Relaxed structures from a DFT study of an O vacancy near the interface of amorphous HfO2 on amorphous InGaZn4O7

They can include metastable forms and reference structures, such as a clean host or a free molecule. Learned potentials proposed many of the starting structures, and made any amorphous part.

A reaction's end (Ga11H2Hf40In11O156Zn44, charge +2), relaxed in r2SCAN:
264
Lattice="11 0 0 0 11 0 0 0 26.5684" pbc="T T T"
O 4.403 8.622 0.13
O 2.959 6.486 0.648
O 10.965 7.116 0.551
In 1.483 2.51 0.842
O 6.804 8.981 0.873
O 9.733 9.497 0.88
Zn 0.175 10.784 1.038
Zn 7.336 7.109 1.083
O 6.173 5.55 1.313
Zn 5.9 1.791 1.409
Zn 2.833 8.381 1.364
O 1.327 4.475 1.48
O 5.156 10.98 1.534
O 1.843 9.956 1.581
In 8.006 10.528 1.555
Zn 4.411 6.006 1.928
O 10.864 1.574 2.017
Zn 3.323 0.051 2.187
Zn 10.19 7.939 2.164
O 7.792 1.436 2.327
Zn 5.562 9.159 2.428
O 2.617 1.856 2.499
O 5.396 3.229 2.595
O 8.889 4.112 2.649
Ga 9.304 2.349 2.748
Zn 6.919 4.351 2.665
O 8.432 7.265 2.767
O 4.269 7.83 2.814
Zn 1.49 5.181 3.22
O 3.461 5.462 3.64
O 0.113 6.491 3.642
O 7.043 9.944 3.569
Zn 0.982 1.846 3.717
In 3.729 3.218 3.734
O 10.266 9.148 3.952
In 9.044 5.694 4.057
O 3.976 10.564 4.054
Zn 5.785 0.212 4.36
Zn 8.204 8.65 4.381
O 9.973 1.872 4.497
O 1.728 3.533 4.474
Ga 3.713 7.147 4.477
O 7.086 4.88 4.61
O 2.196 8.318 4.64
Zn 10.136 10.923 4.713
Ga 0.398 7.908 4.789
O 5.022 2.035 5.028
O 1.26 0.289 5.128
Ga 2.717 10.021 5.194
Zn 6.334 3.362 5.429
O 8.264 7.186 5.658
O 5.019 7.402 5.745
O 10.005 4.908 5.82
Zn 1.012 4.663 5.937
Zn 6.472 6.128 6.038
Zn 9.534 3.01 6.068
O 8.813 10.547 6.07
H 0.05 7.727 6.32
O 5.951 10.836 6.422
O 2.236 6.064 6.477
Zn 4.621 1.295 6.749
Ga 1.175 1.354 6.655
O 7.723 2.466 6.766
O 5.313 4.482 6.846
Zn 5.383 8.984 6.791
Ga 7.558 0.588 6.949
O 0.412 2.975 6.947
O 3.288 9.475 6.927
In 9.348 6.379 7.257
O 2.834 1.139 7.454
Zn 3.665 5.197 7.454
Zn 2.298 7.647 7.622
Zn 9.67 10.13 7.739
O 0.219 0.284 7.82
O 7.534 5.551 7.972
H 10.815 8.238 8.232
In 6.546 3.667 8.407
O 9.857 8.302 8.432
O 6.409 8.385 8.414
O 5.271 1.986 8.463
Ga 2.631 10.449 8.491
O 8.099 0.129 8.695
Zn 0.622 3.891 8.721
O 10.622 5.553 8.704
O 1.491 8.982 8.837
O 2.587 4.13 8.906
O 3.65 6.861 8.9
Zn 3.303 2.359 9.194
Ga 0.3 0.989 9.531
Zn 4.62 8.389 9.546
In 6.693 6.472 9.649
O 4.162 10.251 9.64
O 10.641 2.623 9.845
O 2.08 0.763 9.91
Zn 5.468 0.798 9.938
O 5.366 4.865 10.04
In 7.434 9.448 9.978
Zn 8.323 1.4 10.368
O 7.392 3.131 10.368
O 10.216 10.866 10.44
In 3.323 5.467 10.475
Ga 10.277 5.921 10.454
In 0.099 9 10.486
O 8.429 6.148 10.853
O 6.023 8.009 10.929
O 4.178 2.077 10.992
O 6.846 0.141 11.083
O 0.551 7.085 11.067
Zn 5.637 3.394 11.413
O 8.904 8.878 11.379
Zn 8.415 4.285 11.627
In 3.273 10.929 11.606
O 10.412 4.564 11.712
Zn 10.761 2.648 11.83
O 1.593 9.694 11.953
O 2.305 4.538 12.059
O 3.753 6.844 12.123
Zn 2.112 7.861 12.227
O 9.065 1.596 12.277
Zn 9.391 10.639 12.252
Zn 2.781 2.63 12.409
Zn 8.318 7.411 12.55
O 4.737 9.755 12.592
Ga 5.148 7.949 12.708
O 1.032 1.783 12.951
Zn 6.354 10.835 13.002
Zn 0.513 5.446 13.095
O 5.137 4.018 13.176
O 3.712 0.957 13.428
O 6.586 7.016 13.433
O 8.171 4.102 13.534
Zn 3.461 5.111 13.623
O 6.537 1.649 13.787
O 1.397 7.066 13.803
O 10.206 9.924 13.832
Zn 1.002 10.861 13.763
Ga 8.281 2.279 13.884
O 9.568 6.65 13.855
Zn 6.484 5.082 13.991
O 7.22 9.587 14.22
O 2.945 3.199 14.395
Zn 10.76 8.095 14.38
O 10.908 4.234 14.61
Zn 4.066 10.271 14.647
Hf 4.803 2.26 14.701
O 4.537 8.194 14.683
O 2.186 9.688 14.863
Hf 1.133 2.683 14.993
O 9.347 1.498 15.163
Hf 9.276 5.245 15.349
O 3.127 5.742 15.442
Hf 8.762 10.31 15.373
Hf 2.584 7.689 15.461
O 1.012 0.839 15.596
O 7.274 5.873 15.622
Hf 6.532 7.826 15.557
O 4.754 0.679 15.999
O 5.102 3.762 16.043
O 8.477 8.331 16.109
O 8.202 3.719 16.192
O 0.669 7.871 16.175
O 7.535 0.454 16.51
O 10.3 9.949 16.577
O 1.813 3.315 16.799
Hf 1.342 10.278 16.899
O 5.398 6.595 17.005
O 5.877 9.119 16.989
Hf 3.374 4.632 17.144
O 9.815 6.007 17.116
Hf 8.73 2.048 17.233
O 2.928 8.801 17.181
Hf 6.611 4.705 17.386
Hf 10.127 8.008 17.492
Hf 5.853 0.081 17.665
O 1.966 0.714 18.086
O 10.232 3.496 18.069
Hf 4.488 7.931 18.201
O 10.178 1 18.262
O 7.253 2.879 18.328
O 2.974 6.254 18.291
Hf 0.903 2.31 18.517
O 4.89 4.284 18.498
O 0.359 9.384 18.644
O 7.686 5.809 18.728
O 8.758 8.675 18.906
O 7.517 0.323 18.974
O 4.755 9.886 18.968
O 5.095 1.5 19.195
O 2.32 3.822 19.189
Hf 9.562 5.105 19.189
O 0.262 6.83 19.285
Hf 9.365 10.609 19.572
O 5.642 7.419 19.831
Hf 4.187 3.239 20.09
Hf 1.831 5.681 20.083
Hf 7.209 1.998 20.321
Hf 7.666 7.702 20.299
O 8.645 3.646 20.391
Hf 1.082 8.79 20.392
O 0.628 2.006 20.512
O 2.754 7.572 20.601
O 2.398 10.325 20.559
Hf 4.358 10.982 20.553
O 10.948 4.674 20.738
O 8.988 1.131 20.837
O 8.978 6.407 20.93
O 5.896 3.424 21.103
O 10.878 10.354 21.051
O 3.333 1.682 21.175
O 3.562 4.997 21.185
O 8.35 9.524 21.277
O 6.168 0.522 21.42
Hf 10.012 2.748 21.575
Hf 4.69 7.383 21.669
Hf 1.583 0.732 21.838
O 4.707 9.449 21.883
O 10.952 7.986 22.059
O 6.71 7.99 22.159
O 1.403 5.946 22.307
Hf 10.212 5.899 22.469
O 5.736 5.888 22.646
O 7.85 2.532 22.664
Hf 6.586 10.043 22.713
Hf 9.885 9.872 22.848
O 10.839 1.153 22.949
O 1.722 3.249 22.945
Hf 6.54 4.073 22.968
O 1.631 9.721 22.99
Hf 2.945 4.674 23.135
O 10.297 3.946 23.212
O 8.271 5.487 23.431
O 3.564 7.303 23.357
Hf 1.532 7.71 23.466
O 4.62 3.484 23.626
O 8.278 10.883 23.561
O 2.378 0.997 23.771
O 8.837 8.266 23.78
Hf 7.111 7.077 24.09
O 5.718 0.592 24.229
Hf 0.531 2.478 24.489
O 10.958 6.716 24.479
O 6.04 8.888 24.5
Hf 7.759 1.516 24.642
O 10.781 9.674 24.736
Hf 4.059 1.891 24.849
Zn 9.132 4.151 24.907
O 2.46 5.689 24.851
O 7.178 3.58 24.967
Hf 1.84 10.439 24.978
O 9.542 2.096 25.112
O 5.602 6.118 25.257
O 2.148 8.425 25.289
Hf 3.922 7.172 25.451
O 2.389 2.923 25.576
Hf 9.854 8.092 25.636
O 3.654 0.031 25.772
O 10.977 4.108 25.754
O 8.197 6.986 25.904
Hf 5.555 10.195 26.041
O 0.826 0.878 26.051
O 7.263 0.423 26.323
Zn 5.902 4.402 26.251
O 5.093 2.615 26.385
Hf 1.098 5.637 26.4

A reaction's end (Ga11H2Hf40In11O156Zn44, charge +2), relaxed in r2SCAN:
264
Lattice="11 0 0 0 11 0 0 0 26.5684" pbc="T T T"
O 4.361 8.603 0.155
O 10.952 7.027 0.396
O 2.965 6.457 0.671
O 9.71 9.401 0.826
In 1.427 2.428 0.873
O 6.747 8.992 0.942
Zn 7.24 7.121 1.044
Zn 0.114 10.696 1.147
O 6.147 5.544 1.324
Zn 5.887 1.765 1.432
Zn 2.919 8.339 1.42
O 1.322 4.416 1.484
In 8.031 10.498 1.598
O 5.069 10.96 1.555
Zn 9.974 7.632 1.912
Zn 4.429 6.051 2.006
O 10.823 1.542 2.079
O 1.648 9.633 2.129
O 7.803 1.442 2.342
Zn 3.32 0.04 2.372
O 2.586 1.817 2.541
O 5.422 3.235 2.605
Zn 5.568 9.159 2.562
O 8.904 4.186 2.733
Zn 6.928 4.405 2.717
Ga 9.28 2.407 2.792
O 8.346 7.259 2.777
O 4.223 7.855 2.932
Zn 1.5 5.309 3.149
O 0.282 6.837 3.341
Ga 0.831 8.616 3.563
O 7.062 9.994 3.596
In 3.727 3.262 3.721
O 3.472 5.49 3.663
Zn 0.955 1.968 3.759
O 10.228 9.473 3.823
O 4.045 10.613 4.146
In 9.027 5.834 4.153
Zn 5.853 0.316 4.388
O 1.718 3.66 4.418
Zn 8.339 8.88 4.543
O 9.986 2.04 4.554
O 7.094 4.977 4.656
Ga 3.629 7.126 4.658
Zn 10.183 0.117 4.785
O 2.182 8.464 4.801
O 5.028 2.119 5.042
O 1.323 0.411 5.156
Ga 2.789 10.146 5.329
Zn 6.343 3.445 5.461
O 8.32 7.325 5.7
O 10.108 5.143 5.838
O 5.056 7.47 5.775
Zn 1.104 4.821 5.909
O 8.835 10.553 6.045
Zn 9.59 3.227 6.105
Zn 6.492 6.208 6.112
H 0.286 7.764 6.134
O 2.427 6.211 6.348
O 6.029 10.939 6.415
Ga 1.203 1.48 6.685
H 0.096 8.203 6.715
Zn 4.673 1.37 6.776
O 7.785 2.569 6.754
Zn 5.468 9.07 6.785
Ga 7.644 0.682 6.946
O 0.49 3.138 6.919
O 5.334 4.52 6.883
O 3.425 9.577 6.99
In 9.336 6.609 7.394
O 2.865 1.212 7.454
Zn 3.724 5.292 7.519
Zn 2.382 7.768 7.606
Zn 9.74 10.104 7.716
O 0.142 0.44 7.767
O 7.54 5.62 7.969
In 6.585 3.708 8.428
O 6.4 8.425 8.404
O 5.309 2.024 8.498
Ga 2.689 10.54 8.525
O 9.49 8.439 8.642
O 8.151 0.242 8.667
Zn 0.645 3.964 8.734
O 10.626 5.616 8.711
O 1.503 9.11 8.727
O 2.615 4.206 8.904
O 3.664 6.931 8.91
Zn 3.345 2.43 9.221
Ga 0.296 1.024 9.519
Zn 4.697 8.46 9.551
In 6.703 6.501 9.676
O 4.178 10.303 9.683
O 10.686 2.679 9.842
In 7.681 9.402 9.842
O 2.087 0.846 9.894
Zn 5.538 0.783 9.938
O 5.365 4.901 10.049
In 0.038 8.94 10.255
Zn 8.328 1.404 10.36
O 7.411 3.157 10.382
O 10.235 10.867 10.4
In 3.32 5.541 10.49
Ga 10.299 5.947 10.476
O 8.447 6.154 10.866
O 6.082 8.047 10.931
O 6.925 0.058 11.021
O 4.207 2.089 11.001
O 0.626 7.102 10.988
Zn 5.647 3.416 11.403
O 8.971 8.879 11.443
Zn 8.439 4.305 11.637
In 3.268 10.953 11.604
O 10.439 4.594 11.732
Zn 10.783 2.674 11.818
O 1.562 9.751 11.896
O 2.329 4.563 12.071
O 3.736 6.903 12.119
Zn 2.074 7.933 12.188
Zn 9.489 10.635 12.221
O 9.101 1.601 12.251
Zn 2.804 2.653 12.406
Zn 8.311 7.436 12.557
O 4.742 9.78 12.604
Ga 5.166 7.972 12.672
Zn 6.42 10.797 12.92
O 1.048 1.817 12.952
Zn 0.574 5.438 13.1
O 5.154 4.026 13.175
O 3.701 0.983 13.43
O 6.577 7.016 13.428
O 8.188 4.098 13.542
Zn 3.493 5.127 13.626
O 6.544 1.624 13.738
Zn 1.024 10.875 13.722
Ga 8.284 2.265 13.836
O 1.392 7.096 13.772
O 9.557 6.659 13.865
O 10.221 9.957 13.858
Zn 6.502 5.088 13.988
O 7.203 9.577 14.227
Zn 10.75 8.113 14.336
O 2.97 3.219 14.407
O 10.935 4.25 14.62
Zn 4.097 10.278 14.617
Hf 4.825 2.253 14.677
O 4.539 8.198 14.682
O 2.204 9.72 14.847
Hf 1.157 2.694 14.985
O 9.32 1.506 15.149
Hf 9.288 5.252 15.337
O 3.12 5.762 15.434
Hf 2.585 7.715 15.417
Hf 8.751 10.321 15.354
Hf 6.53 7.827 15.538
O 0.99 0.853 15.585
O 7.28 5.882 15.62
O 4.768 0.682 15.985
O 5.118 3.765 16.029
O 0.659 7.927 16.144
O 8.473 8.339 16.102
O 8.205 3.743 16.205
O 7.533 0.455 16.52
O 10.263 9.986 16.595
O 1.83 3.319 16.807
Hf 1.32 10.275 16.862
O 5.388 6.57 17.001
O 5.871 9.104 16.984
Hf 3.391 4.635 17.118
O 9.823 6.014 17.112
Hf 8.732 2.058 17.201
O 2.915 8.781 17.167
Hf 6.609 4.699 17.372
Hf 10.109 8.019 17.457
Hf 5.846 0.063 17.651
O 1.944 0.703 18.066
O 10.24 3.503 18.056
Hf 4.473 7.916 18.183
O 10.151 1.018 18.276
O 7.242 2.842 18.311
O 2.976 6.229 18.3
Hf 0.902 2.306 18.507
O 4.889 4.257 18.491
O 0.34 9.379 18.618
O 7.683 5.798 18.728
O 8.755 8.647 18.906
O 7.483 0.267 18.988
O 4.743 9.867 18.959
O 5.088 1.482 19.201
O 2.312 3.793 19.22
Hf 9.559 5.096 19.177
O 0.275 6.824 19.296
Hf 9.351 10.593 19.535
O 5.633 7.4 19.821
Hf 4.185 3.22 20.081
Hf 1.834 5.665 20.072
Hf 7.19 1.963 20.296
Hf 7.654 7.678 20.288
O 8.625 3.613 20.374
Hf 1.07 8.764 20.35
O 0.615 1.99 20.506
O 2.382 10.314 20.507
Hf 4.342 10.955 20.543
O 2.749 7.567 20.597
O 10.931 4.654 20.729
O 8.96 1.09 20.841
O 8.96 6.384 20.936
O 10.866 10.337 21.021
O 5.889 3.382 21.121
O 3.32 1.657 21.18
O 3.6 5.023 21.158
O 8.324 9.497 21.266
O 6.145 0.499 21.435
Hf 9.986 2.714 21.556
Hf 4.677 7.344 21.645
Hf 1.568 0.697 21.802
O 4.673 9.419 21.882
O 10.946 7.982 22.018
O 6.676 7.968 22.161
O 1.41 5.934 22.277
Hf 10.222 5.869 22.449
O 7.866 2.503 22.7
O 5.728 5.846 22.655
Hf 6.531 10.024 22.732
Hf 9.827 9.853 22.778
O 10.83 1.14 22.923
O 1.692 9.704 22.935
O 1.761 3.303 22.976
Hf 6.543 4.025 22.982
Hf 3.009 4.711 23.116
O 10.306 3.904 23.2
O 3.551 7.222 23.347
Hf 1.526 7.708 23.408
O 8.259 5.439 23.452
O 8.242 10.837 23.578
O 4.619 3.453 23.653
O 8.813 8.216 23.719
O 2.302 1.018 23.781
Hf 7.081 7.041 24.067
O 5.698 0.568 24.262
Hf 0.543 2.486 24.435
O 10.955 6.687 24.379
O 5.997 8.852 24.531
O 10.781 9.637 24.641
Hf 7.771 1.477 24.671
Hf 4.03 1.867 24.868
Zn 9.12 4.108 24.891
O 2.499 5.622 24.88
Hf 1.819 10.405 24.925
O 7.17 3.53 25.004
O 9.571 2.028 25.115
O 5.587 6.09 25.269
O 2.139 8.403 25.259
Hf 3.906 7.144 25.455
Hf 9.847 8.059 25.53
O 2.328 2.849 25.624
O 10.951 4.073 25.736
O 3.621 10.979 25.753
O 8.163 7.02 25.895
Hf 5.532 10.177 26.076
O 0.872 0.686 26.213
Zn 5.874 4.37 26.273
O 7.239 0.405 26.372
O 5.045 2.588 26.41
Hf 1.128 5.541 26.388

A reaction's end (Ga11H2Hf40In11O156Zn44, charge +2), relaxed in HSE06:
264
Lattice="11 0 0 0 11 0 0 0 26.5684" pbc="T T T"
O 4.399 8.635 0.106
O 2.938 6.51 0.634
O 10.939 7.134 0.577
In 1.464 2.55 0.827
O 6.79 8.986 0.897
O 9.71 9.524 0.911
Zn 0.157 10.819 1.03
Zn 7.32 7.13 1.092
O 6.16 5.583 1.337
Zn 2.813 8.423 1.312
Zn 5.876 1.826 1.411
O 5.134 0.011 1.502
O 1.289 4.507 1.462
In 7.973 10.552 1.533
O 1.829 9.995 1.566
Zn 4.392 6.072 1.919
O 10.86 1.608 2.02
Zn 3.299 0.108 2.169
Zn 10.183 7.988 2.181
O 7.785 1.448 2.298
Zn 5.525 9.218 2.425
O 2.606 1.923 2.487
O 5.403 3.249 2.637
O 8.851 4.103 2.619
Ga 9.287 2.345 2.736
Zn 6.879 4.417 2.716
O 4.223 7.889 2.801
O 8.45 7.265 2.89
Zn 1.532 5.211 3.188
O 3.474 5.505 3.645
O 7.014 9.99 3.55
Zn 0.971 1.919 3.711
In 3.721 3.247 3.746
O 0.136 6.492 3.681
In 9.138 5.616 3.983
O 10.266 9.166 3.976
O 3.947 10.622 4.036
Zn 8.228 8.735 4.339
Zn 5.758 0.253 4.378
O 9.95 1.946 4.496
O 1.721 3.596 4.471
Ga 3.697 7.208 4.462
O 7.155 4.983 4.668
O 2.169 8.359 4.682
Zn 10.17 10.98 4.745
Ga 0.389 7.923 4.821
O 5.008 2.114 5.049
O 1.244 0.361 5.12
Ga 2.694 10.083 5.185
Zn 6.357 3.416 5.453
O 4.994 7.445 5.721
Zn 0.971 4.716 5.942
O 9.923 5.076 5.876
O 8.028 7.577 6.018
Zn 9.518 3.097 6.092
Zn 6.364 6.113 6.118
O 8.834 10.542 6.052
H 10.916 7.78 6.345
O 5.978 10.892 6.392
O 2.18 6.083 6.535
Ga 1.162 1.41 6.668
O 7.723 2.5 6.749
H 7.656 8.169 6.695
Zn 4.628 1.333 6.763
Zn 5.274 9.057 6.794
Ga 7.6 0.608 6.938
O 0.381 3.036 6.926
O 5.305 4.509 6.884
O 3.306 9.598 6.893
O 2.821 1.207 7.445
In 9.37 6.504 7.436
Zn 3.64 5.23 7.51
Zn 2.161 7.595 7.739
Zn 9.738 10.027 7.695
O 0.182 0.325 7.781
O 7.544 5.559 7.999
O 6.384 8.398 8.331
In 6.548 3.663 8.436
O 5.293 1.984 8.481
Ga 2.642 10.479 8.48
O 9.448 8.364 8.64
O 8.123 0.171 8.653
Zn 0.646 3.883 8.749
O 10.641 5.542 8.755
O 1.476 9.042 8.778
O 2.606 4.132 8.944
O 3.628 6.863 8.919
Zn 3.325 2.355 9.222
Ga 0.297 0.947 9.522
Zn 4.675 8.386 9.527
O 4.151 10.236 9.626
In 6.722 6.435 9.695
In 7.643 9.357 9.83
Zn 5.506 0.712 9.905
O 2.084 0.769 9.885
O 10.693 2.598 9.852
O 5.377 4.851 10.054
In 10.982 8.896 10.271
Zn 8.31 1.348 10.359
O 7.398 3.104 10.375
O 10.212 10.819 10.404
In 3.347 5.477 10.504
Ga 10.295 5.888 10.507
O 8.447 6.091 10.884
O 6.087 7.999 10.88
O 6.905 0.014 11.002
O 4.201 2.015 10.996
O 0.568 7.086 11.019
Zn 5.634 3.343 11.415
O 8.935 8.841 11.427
Zn 8.443 4.235 11.64
In 3.266 10.896 11.59
O 10.446 4.535 11.747
Zn 10.774 2.611 11.826
O 1.559 9.728 11.913
O 2.36 4.526 12.081
O 3.734 6.91 12.059
Zn 2.055 7.896 12.184
Zn 9.461 10.584 12.228
O 9.081 1.559 12.262
Zn 2.805 2.606 12.419
Zn 8.323 7.392 12.567
O 4.749 9.741 12.567
Ga 5.158 7.941 12.657
Zn 6.401 10.779 12.918
O 1.049 1.786 12.968
Zn 0.517 5.431 13.144
O 5.155 3.994 13.181
O 3.722 0.936 13.421
O 6.571 7.003 13.418
O 8.182 4.062 13.546
O 6.541 1.599 13.744
Zn 3.475 5.057 13.66
Zn 1.02 10.836 13.733
Ga 8.278 2.235 13.85
O 1.4 7.074 13.785
O 9.58 6.623 13.874
O 10.206 9.928 13.865
Zn 6.509 5.066 13.987
O 7.209 9.573 14.238
O 2.967 3.163 14.421
Zn 10.756 8.092 14.37
Zn 4.085 10.254 14.625
Hf 4.824 2.225 14.69
O 10.921 4.22 14.651
O 4.538 8.181 14.674
O 2.199 9.691 14.869
Hf 1.145 2.658 14.996
O 9.311 1.492 15.167
Hf 9.283 5.234 15.374
Hf 2.587 7.691 15.433
Hf 8.754 10.303 15.378
O 3.112 5.735 15.45
Hf 6.53 7.824 15.54
O 0.989 0.824 15.595
O 7.282 5.873 15.617
O 4.773 0.662 15.995
O 5.108 3.744 16.039
O 8.482 8.324 16.109
O 8.196 3.734 16.222
O 0.668 7.899 16.168
O 7.537 0.442 16.536
O 10.279 9.957 16.6
O 1.818 3.292 16.807
Hf 1.33 10.259 16.884
O 5.399 6.572 17.001
O 5.877 9.097 16.991
Hf 3.375 4.609 17.14
O 9.828 6.011 17.138
Hf 8.727 2.047 17.225
O 2.928 8.765 17.173
Hf 6.599 4.694 17.379
Hf 10.119 8.019 17.484
Hf 5.852 0.06 17.667
O 1.945 0.694 18.08
O 10.236 3.488 18.06
Hf 4.49 7.915 18.188
O 10.153 1.006 18.281
O 7.244 2.848 18.325
O 2.982 6.222 18.307
Hf 0.898 2.293 18.516
O 4.883 4.253 18.494
O 0.351 9.383 18.641
O 7.679 5.791 18.733
O 8.761 8.658 18.918
O 7.495 0.284 18.998
O 4.742 9.868 18.962
O 5.088 1.478 19.203
O 2.319 3.799 19.191
Hf 9.543 5.077 19.19
O 0.304 6.86 19.331
Hf 9.355 10.6 19.572
O 5.641 7.414 19.835
Hf 4.178 3.218 20.088
Hf 1.849 5.675 20.072
Hf 7.195 1.975 20.313
Hf 7.664 7.683 20.295
O 8.64 3.619 20.379
Hf 1.066 8.758 20.379
O 0.617 1.99 20.515
Hf 4.349 10.961 20.549
O 2.756 7.558 20.615
O 2.393 10.297 20.576
O 10.938 4.667 20.73
O 8.973 1.113 20.843
O 8.98 6.387 20.918
O 10.868 10.328 21.049
O 5.889 3.407 21.101
O 3.322 1.657 21.166
O 3.554 4.975 21.189
O 8.344 9.508 21.287
O 6.151 0.51 21.425
Hf 10 2.725 21.57
Hf 4.688 7.382 21.668
Hf 1.574 0.711 21.83
O 4.719 9.435 21.881
O 10.943 7.974 22.078
O 6.714 7.97 22.158
O 1.395 5.943 22.314
Hf 10.221 5.881 22.442
O 7.844 2.53 22.666
O 5.722 5.886 22.667
Hf 6.599 10.026 22.697
O 10.835 1.148 22.946
Hf 9.886 9.864 22.852
O 1.719 3.256 22.953
Hf 6.528 4.069 22.957
O 1.594 9.724 23.007
Hf 2.939 4.676 23.134
O 10.292 3.937 23.196
O 8.272 5.494 23.428
O 3.556 7.313 23.356
Hf 1.524 7.707 23.47
O 4.61 3.486 23.624
O 8.275 10.88 23.554
O 2.365 0.999 23.768
O 8.83 8.274 23.801
Hf 7.113 7.076 24.094
O 5.713 0.608 24.24
Hf 0.525 2.484 24.478
O 10.961 6.726 24.509
O 6.048 8.896 24.489
Hf 7.755 1.516 24.622
Hf 4.048 1.898 24.849
O 2.454 5.705 24.846
O 10.765 9.687 24.758
Zn 9.125 4.146 24.886
O 7.162 3.581 24.953
Hf 1.824 10.451 24.976
O 9.532 2.111 25.105
O 5.6 6.139 25.275
O 2.138 8.435 25.289
Hf 3.913 7.182 25.438
O 2.383 2.927 25.574
Hf 9.846 8.103 25.641
O 10.981 4.118 25.742
O 3.647 0.037 25.752
O 8.194 6.997 25.924
O 0.819 0.902 26.049
Hf 5.548 10.21 26.021
Zn 5.896 4.419 26.243
O 7.262 0.413 26.302
O 5.072 2.642 26.39
Hf 1.073 5.668 26.376
